Relaxed crystal structures

TlInCr2O8 (C2/m), relaxed in r2SCAN:
{"group": "C2/m", "cell": {"a": 8.807, "b": 5.675, "c": 7.948, "beta": 95.35}, "sites": [["Tl", "2a", 0, 0, 0], ["In", "2c", 0, 0, 0.5], ["Cr", "4i", 0.3793, 0, 0.7101], ["O", "4i", 0.2417, 0, 0.557], ["O", "4i", 0.3158, 0, 0.8917], ["O", "8j", 0.0148, 0.2586, 0.306]]}

InCr2TaO8 (Imm2), relaxed in r2SCAN:
{"group": "Imm2", "cell": {"a": 6.617, "b": 6.461, "c": 6.111}, "sites": [["Cr", "2a", 0, 0, 0], ["In", "2a", 0, 0, 0.4969], ["Cr", "2b", 0, 0.5, 0.2279], ["Ta", "2b", 0, 0.5, 0.736], ["O", "4c", 0.2994, 0, 0.9962], ["O", "4c", 0.3156, 0, 0.497], ["O", "4d", 0, 0.2078, 0.2246], ["O", "4d", 0, 0.1994, 0.7734]]}

CrWO4 (P2/c), relaxed in r2SCAN:
{"group": "P2/c", "cell": {"a": 4.576, "b": 5.565, "c": 4.996, "beta": 90.99}, "sites": [["Cr", "2e", 0, 0.1497, 0.25], ["W", "2f", 0.5, 0.6654, 0.25], ["O", "4g", 0.2324, 0.122, 0.592], ["O", "4g", 0.2734, 0.3838, 0.0749]]}

Cr2WMoO8 (C2), relaxed in r2SCAN:
{"group": "C2", "cell": {"a": 5.871, "b": 8.579, "c": 6.732, "beta": 95.76}, "sites": [["Cr", "4c", 0.0042, 0, 0.7424], ["W", "2a", 0, 0.6501, 0], ["Mo", "2b", 0, 0.3514, 0.5], ["O", "4c", 0.0041, 0.2295, 0.2905], ["O", "4c", 0.007, 0.7703, 0.788], ["O", "4c", 0.2466, 0.972, 0.4823], ["O", "4c", 0.2481, 0.0286, 0.9745]]}

Cr2VO4(AsO4) (Amm2), relaxed in r2SCAN:
{"group": "Amm2", "cell": {"a": 6.053, "b": 5.477, "c": 8.154}, "sites": [["Cr", "4c", 0.248, 0, 0], ["V", "2a", 0, 0, 0.3555], ["As", "2b", 0.5, 0, 0.6514], ["O", "4c", 0.2207, 0, 0.2362], ["O", "4c", 0.2689, 0, 0.7611], ["O", "4d", 0, 0.2327, 0.9804], ["O", "4e", 0.5, 0.2477, 0.0217]]}

Cr2TaWO8 (Cmmm), relaxed in r2SCAN:
{"group": "Cmmm", "cell": {"a": 6.45, "b": 6.604, "c": 6.031}, "sites": [["Cr", "4k", 0, 0, 0.2489], ["Ta", "2b", 0.5, 0, 0], ["W", "2c", 0.5, 0, 0.5], ["O", "4g", 0.1962, 0, 0], ["O", "4h", 0.2039, 0, 0.5], ["O", "8n", 0, 0.3012, 0.2503]]}

Cr2WSbO8 (P2), relaxed in r2SCAN:
{"group": "P2", "cell": {"a": 4.545, "b": 5.563, "c": 5.046, "beta": 90.64}, "sites": [["Cr", "1a", 0, 0.15, 0], ["Cr", "1b", 0, 0.8533, 0.5], ["W", "1c", 0.5, 0.6711, 0], ["Sb", "1d", 0.5, 0.3355, 0.5], ["O", "2e", 0.2314, 0.1074, 0.3315], ["O", "2e", 0.2289, 0.8813, 0.8416], ["O", "2e", 0.2734, 0.3877, 0.8304], ["O", "2e", 0.2722, 0.6143, 0.3228]]}
